Relaxed surfaces of TlNd4Te3 (I4/mmm)

Miller indices refer to the conventional cell with roughly a = 6.4 Å, c = 12.7 Å. A slab's termination, or an adsorbate's site, needn't be the most stable one. Unless it was free, the lattice is the bulk crystal's, which may come from another functional.

A (001) slab (8 Nd, 6 Te and 2 Tl atoms), relaxed in r2SCAN+rVV10 with the first 8 atoms held:
16
Lattice="6.3404 0 0 0 6.3404 0 0 0 25.0766" pbc="T T F"
Nd 0 0 10.887
Te 3.17 0 10.931
Te 0 3.17 10.931
Nd 3.17 3.17 10.975
Te 0 0 14.102
Nd 3.17 0 14.102
Nd 0 3.17 14.102
Tl 3.17 3.17 14.102
Te 3.17 3.17 7.639
Tl 0 0 7.682
Nd 3.17 0 7.868
Nd 0 3.17 7.868
Nd 0 0 17.105
Nd 3.17 3.17 17.096
Te 3.17 0 17.481
Te 0 3.17 17.481

A (301) slab (40 Nd, 30 Te and 10 Tl atoms), relaxed in r2SCAN+rVV10:
80
Lattice="6.3404 0 0 0 38.5756 0 0 0 25.9436" pbc="T T F"
Te 3.17 0.656 7.54
Nd 0 0.81 7.943
Te 0 3.832 8.123
Te 3.17 23.037 8.108
Nd 3.17 3.705 8.495
Nd 0 23.112 8.492
Tl 3.17 6.808 8.868
Tl 0 26.124 8.888
Nd 0 6.833 8.98
Nd 3.17 26.072 9.031
Te 0 9.955 9.189
Te 3.17 29.221 9.198
Nd 3.17 9.88 9.515
Nd 0 29.162 9.524
Te 3.17 13.053 9.667
Te 0 32.354 9.662
Nd 0 13.006 10.012
Nd 3.17 32.267 10.011
Te 0 16.167 10.168
Te 3.17 35.427 10.181
Nd 3.17 16.13 10.471
Nd 0 35.438 10.469
Nd 3.17 38.57 10.714
Tl 3.17 19.258 10.764
Tl 0 38.553 10.832
Nd 0 19.223 10.915
Nd 3.17 22.36 11.288
Nd 0 3.093 11.358
Te 0 22.368 11.44
Te 3.17 3.11 11.506
Nd 3.17 6.238 12.005
Te 0 6.262 11.994
Nd 0 25.507 12
Te 3.17 25.528 12.075
Te 3.17 9.38 12.492
Nd 0 9.452 12.493
Te 0 28.654 12.501
Nd 3.17 28.732 12.502
Tl 0 12.511 12.972
Nd 3.17 12.511 12.972
Nd 0 31.799 12.972
Tl 3.17 31.799 12.972
Te 0 34.944 13.443
Nd 3.17 34.866 13.442
Nd 0 15.571 13.45
Te 3.17 15.643 13.452
Te 0 18.76 13.95
Nd 3.17 18.784 13.938
Nd 0 38.091 13.943
Te 3.17 38.07 13.868
Te 3.17 21.913 14.438
Te 0 2.655 14.503
Nd 0 21.929 14.586
Nd 3.17 2.663 14.656
Nd 0 5.799 15.029
Tl 0 25.044 15.112
Tl 3.17 5.764 15.18
Nd 3.17 25.027 15.23
Nd 3.17 8.893 15.473
Nd 0 28.16 15.475
Te 0 8.855 15.776
Te 3.17 28.171 15.763
Nd 0 12.017 15.931
Nd 3.17 31.331 15.933
Te 3.17 11.97 16.276
Te 0 31.244 16.282
Nd 3.17 15.143 16.428
Nd 0 34.436 16.42
Te 3.17 34.376 16.745
Te 0 15.067 16.755
Nd 3.17 37.526 16.913
Nd 0 18.19 16.964
Tl 3.17 18.214 17.076
Tl 0 37.474 17.056
Nd 3.17 21.317 17.448
Nd 0 1.91 17.452
Te 3.17 1.985 17.835
Te 0 21.19 17.82
Nd 0 24.212 18.001
Te 3.17 24.366 18.403

A (301) slab (20 Nd, 15 Te and 5 Tl atoms), relaxed in r2SCAN+rVV10 with the first 16 atoms held:
40
Lattice="6.3404 0 0 -3.1702 19.2878 0 0 0 25.4224" pbc="T T F"
Nd 3.17 8.819 10.88
Te 0 8.862 10.887
Nd 0 11.99 11.408
Te 3.17 11.99 11.408
Te 0 15.118 11.929
Nd 3.17 15.161 11.937
Nd 0 18.246 12.451
Tl 3.17 18.246 12.451
Nd 0 2.042 12.965
Te 3.17 2.086 12.972
Te 0 5.213 13.493
Nd 3.17 5.213 13.493
Te 3.17 8.341 14.014
Nd 0 8.384 14.021
Tl 0 11.469 14.535
Nd 3.17 11.469 14.535
Te 3.169 9.457 7.639
Nd -0.001 9.575 7.944
Tl -0.001 12.593 8.283
Nd 3.169 12.544 8.387
Te 3.17 15.703 8.642
Nd 0 15.634 8.952
Te 0 18.819 9.148
Nd 3.17 18.763 9.493
Te 0 2.638 9.685
Nd 3.17 2.599 9.996
Tl 3.172 5.717 10.32
Nd 0.001 5.691 10.461
Nd 0.001 14.592 14.9
Te 3.171 14.597 15.183
Nd 3.17 17.757 15.405
Te 0 17.678 15.746
Nd 3.17 1.58 15.947
Te 0 1.501 16.271
Nd 0.001 4.626 16.504
Tl 3.171 4.647 16.629
Nd 3.172 7.758 17.002
Te 0.001 7.653 17.302
Nd 0 10.681 17.422
Te 3.171 10.857 17.768

A (105) slab (40 Nd, 30 Te and 10 Tl atoms), relaxed in r2SCAN+rVV10:
80
Lattice="6.3404 0 0 0 34.1451 0 0 0 27.2961" pbc="T T F"
Te 3.17 2.888 7.646
Nd 0 2.759 7.993
Te 0 9.948 8.167
Te 3.17 26.969 8.175
Nd 3.17 9.885 8.598
Nd 0 26.924 8.599
Tl 3.17 16.996 8.855
Tl 0 34.042 8.92
Nd 3.17 0.046 9.106
Nd 0 16.968 9.134
Te 3.17 6.971 9.363
Te 0 23.991 9.356
Nd 0 7.207 9.745
Nd 3.17 24.223 9.792
Te 0 14.078 10.025
Te 3.17 31.185 10.008
Nd 3.17 14.171 10.315
Nd 0 31.234 10.288
Te 3.17 21.183 10.525
Nd 3.17 4.111 10.67
Te 0 4.163 10.711
Nd 0 21.274 10.888
Nd 0 11.15 11.2
Nd 3.17 28.245 11.18
Tl 3.17 11.221 11.308
Tl 0 28.258 11.299
Nd 0 1.147 11.795
Nd 3.17 18.267 11.773
Te 0 18.273 11.91
Te 3.17 1.19 11.958
Nd 3.17 8.223 12.424
Nd 0 25.277 12.423
Te 0 8.282 12.594
Te 3.17 25.37 12.598
Nd 0 15.306 13.065
Te 3.17 15.355 13.149
Te 0 32.415 13.144
Nd 3.17 32.367 13.071
Tl 3.17 5.287 13.579
Nd 3.17 22.361 13.616
Nd 0 5.31 13.68
Tl 0 22.384 13.717
Te 0 12.315 14.147
Nd 3.17 12.365 14.231
Nd 0 29.449 14.225
Te 3.17 29.401 14.152
Te 0 2.301 14.698
Te 3.17 19.388 14.703
Nd 3.17 2.394 14.873
Nd 0 19.448 14.872
Te 0 26.481 15.338
Te 3.17 9.398 15.386
Nd 0 9.403 15.523
Nd 3.17 26.524 15.502
Tl 0 16.449 15.988
Tl 3.17 33.558 15.997
Nd 3.17 16.521 16.096
Nd 0 33.571 16.116
Nd 3.17 6.397 16.408
Te 3.17 23.508 16.585
Nd 0 23.56 16.626
Te 0 6.488 16.771
Nd 0 13.5 16.981
Nd 3.17 30.582 17.009
Te 3.17 13.593 17.271
Te 0 30.631 17.288
Nd 0 3.448 17.504
Nd 3.17 20.463 17.551
Te 3.17 3.68 17.94
Te 0 20.7 17.933
Nd 3.17 10.703 18.162
Nd 0 27.625 18.19
Tl 0 10.675 18.442
Tl 3.17 27.774 18.376
Nd 3.17 0.747 18.697
Nd 0 17.785 18.698
Te 0 0.702 19.121
Te 3.17 17.723 19.129
Nd 3.17 24.912 19.304
Te 0 24.783 19.651

A (105) slab (20 Nd, 15 Te and 5 Tl atoms), relaxed in r2SCAN+rVV10 with the first 16 atoms held:
40
Lattice="6.3404 0 0 -3.1702 17.0726 0 0 0 27.8849" pbc="T T F"
Nd 0 15.323 11.922
Te 3.17 15.307 11.882
Nd 0 5.299 12.47
Tl 3.17 5.299 12.47
Nd 3.17 12.347 13.019
Te 0 12.364 13.059
Te 0 2.356 13.648
Nd 3.17 2.356 13.648
Te 3.17 9.42 14.237
Nd 0 9.437 14.278
Tl 0 16.485 14.826
Nd 3.17 16.485 14.826
Te 0 6.477 15.414
Nd 3.17 6.461 15.374
Nd 0 13.542 16.003
Te 3.17 13.542 16.003
Tl 3.17 16.937 7.747
Nd 0 16.906 7.973
Te 0 13.997 8.858
Nd 3.17 14.082 9.077
Te 0 4.196 9.433
Nd 3.17 4.014 9.719
Tl 3.17 11.137 10.079
Nd 0 11.18 10.252
Nd 0 1.224 10.668
Te 3.17 1.151 10.74
Te 0 8.215 11.211
Nd 3.17 8.267 11.414
Nd 0 3.45 16.449
Te 3.17 3.595 16.744
Tl 0 10.625 17.175
Nd 3.17 10.589 17.261
Nd 3.17 0.567 17.586
Te 0 0.706 17.962
Nd 0 7.803 18.153
Te 3.171 7.599 18.455
Nd 3.17 14.71 18.772
Te 0 14.908 19.1
Nd 0 11.981 19.853
Te 3.17 11.909 20.276

A (101) slab (24 Nd, 18 Te and 6 Tl atoms), relaxed in r2SCAN+rVV10:
48
Lattice="6.3404 0 0 0 14.1801 0 0 0 32.5338" pbc="T T F"
Te 3.17 1.521 7.602
Nd 0 1.556 8.039
Te 0 4.407 9.049
Te 3.17 11.317 9.017
Nd 3.17 4.197 9.342
Nd 0 11.427 9.389
Tl 3.17 7.066 10.545
Nd 3.17 14.175 10.48
Tl 0 14.176 10.607
Nd 0 7.01 10.739
Nd 3.17 9.903 11.912
Nd 0 2.832 11.959
Te 0 9.901 12.029
Te 3.17 2.795 12.061
Nd 0 12.768 13.438
Te 3.17 12.777 13.374
Te 0 5.664 13.49
Nd 3.17 5.674 13.455
Te 0 1.431 14.832
Te 3.17 8.528 14.818
Nd 3.17 1.441 14.885
Nd 0 8.546 14.894
Nd 3.17 11.366 16.224
Nd 0 4.235 16.31
Tl 3.17 4.254 16.262
Tl 0 11.346 16.272
Nd 3.17 7.054 17.64
Nd 0 14.159 17.649
Te 0 7.072 17.716
Te 3.17 14.169 17.702
Te 3.17 9.936 19.044
Nd 3.17 2.832 19.096
Nd 0 9.926 19.078
Te 0 2.823 19.16
Te 3.17 5.699 20.505
Te 0 12.805 20.473
Nd 0 5.697 20.622
Nd 3.17 12.768 20.575
Nd 3.17 8.59 21.795
Tl 3.17 1.424 21.927
Tl 0 8.534 21.989
Nd 0 1.425 22.054
Nd 3.17 4.173 23.145
Nd 0 11.403 23.191
Te 0 4.284 23.517
Te 3.17 11.193 23.484
Nd 3.17 14.044 24.495
Te 0 14.079 24.931

A (101) slab (12 Nd, 9 Te and 3 Tl atoms), relaxed in r2SCAN+rVV10 with the first 12 atoms held:
24
Lattice="6.3404 0 0 -3.1702 7.0901 0 0 0 31.116" pbc="T T F"
Te 0 2.838 12.013
Nd 3.17 2.838 12.013
Te 3.17 5.674 13.431
Nd 0 5.713 13.451
Nd 0 1.42 14.849
Tl 3.17 1.42 14.849
Nd 3.17 4.217 16.247
Te 0 4.256 16.267
Te 0 0.003 17.685
Nd 3.17 0.003 17.685
Te 3.17 2.839 19.103
Nd 0 2.878 19.122
Te 0 1.464 7.586
Nd 3.17 1.471 7.955
Tl 3.17 4.254 9.146
Nd 0 4.152 9.25
Nd 3.17 7.067 10.486
Te 0 7.047 10.595
Tl 0 5.709 20.526
Nd 3.17 5.647 20.571
Nd 3.17 1.461 21.807
Te 0 1.334 22.049
Nd 0 4.168 23.09
Te 3.17 4.171 23.508

A (102) slab (20 Nd, 15 Te and 5 Tl atoms), relaxed in r2SCAN+rVV10 with the first 16 atoms held:
40
Lattice="6.3404 0 0 0 17.9354 0 0 0 26.7296" pbc="T T F"
Te 3.17 2.244 12.244
Nd 0 6.728 12.244
Te 3.17 6.728 12.244
Nd 0 11.181 12.213
Te 3.17 11.212 12.244
Nd 0 15.696 12.244
Tl 3.17 15.696 12.244
Nd 0 2.275 12.275
Te 0 0.003 14.486
Tl 0 4.487 14.486
Nd 3.17 4.487 14.486
Te 0 8.971 14.486
Nd 3.17 9.002 14.517
Te 0 13.455 14.486
Nd 3.17 13.455 14.486
Nd 3.17 17.907 14.455
Te 3.17 6.852 7.616
Tl 3.17 2.192 7.766
Nd 0 2.242 7.967
Nd 0 6.697 7.962
Nd 3.17 4.526 9.908
Te 0 13.471 9.906
Te 0 17.881 9.948
Te 0 4.482 10.049
Tl 0 8.962 9.985
Nd 3.17 0.07 10.128
Nd 3.17 8.855 10.059
Nd 3.17 13.445 10.209
Nd 0 2.281 16.495
Nd 0 6.814 16.608
Nd 0 15.558 16.637
Tl 3.17 11.222 16.704
Te 3.17 2.22 16.823
Te 3.17 6.614 16.804
Nd 0 11.22 16.803
Te 3.17 15.834 16.812
Nd 3.17 8.976 18.673
Nd 3.17 13.47 18.68
Te 0 8.861 19.075
Te 0 13.56 19.099

A (103) slab (24 Nd, 18 Te and 6 Tl atoms), relaxed in r2SCAN+rVV10:
48
Lattice="6.3404 0 0 0 22.8622 0 0 0 26.0727" pbc="T T F"
Tl 0 22.752 7.655
Nd 3.17 22.785 7.972
Te 0 4.439 8.466
Te 3.17 15.755 8.474
Nd 3.17 4.325 8.854
Nd 0 15.773 8.917
Te 0 8.852 9.42
Te 3.17 20.142 9.432
Nd 0 20.309 9.69
Nd 3.17 8.706 9.796
Nd 0 1.747 10.236
Te 0 13.087 10.284
Te 3.17 1.737 10.455
Nd 3.17 13.428 10.599
Nd 0 6.149 11.182
Nd 3.17 17.534 11.213
Tl 3.17 6.12 11.306
Tl 0 17.654 11.283
Nd 0 10.574 12.166
Te 3.17 10.621 12.173
Nd 3.17 21.959 12.16
Te 0 22.051 12.217
Te 0 3.448 12.883
Nd 0 14.96 12.99
Nd 3.17 3.508 13.083
Te 3.17 15.02 13.19
Te 0 7.847 13.9
Nd 3.17 7.894 13.907
Te 3.17 19.279 13.855
Nd 0 19.371 13.913
Tl 3.17 0.814 14.79
Tl 0 12.348 14.767
Nd 0 0.933 14.86
Nd 3.17 12.319 14.891
Nd 0 5.039 15.474
Te 0 16.73 15.618
Te 3.17 5.381 15.788
Nd 3.17 16.721 15.837
Nd 0 9.762 16.277
Nd 3.17 21.021 16.383
Te 0 21.188 16.64
Te 3.17 9.616 16.652
Nd 3.17 2.695 17.156
Nd 0 14.142 17.218
Te 0 2.713 17.599
Te 3.17 14.029 17.606
Nd 0 18.545 18.101
Tl 3.17 18.578 18.418
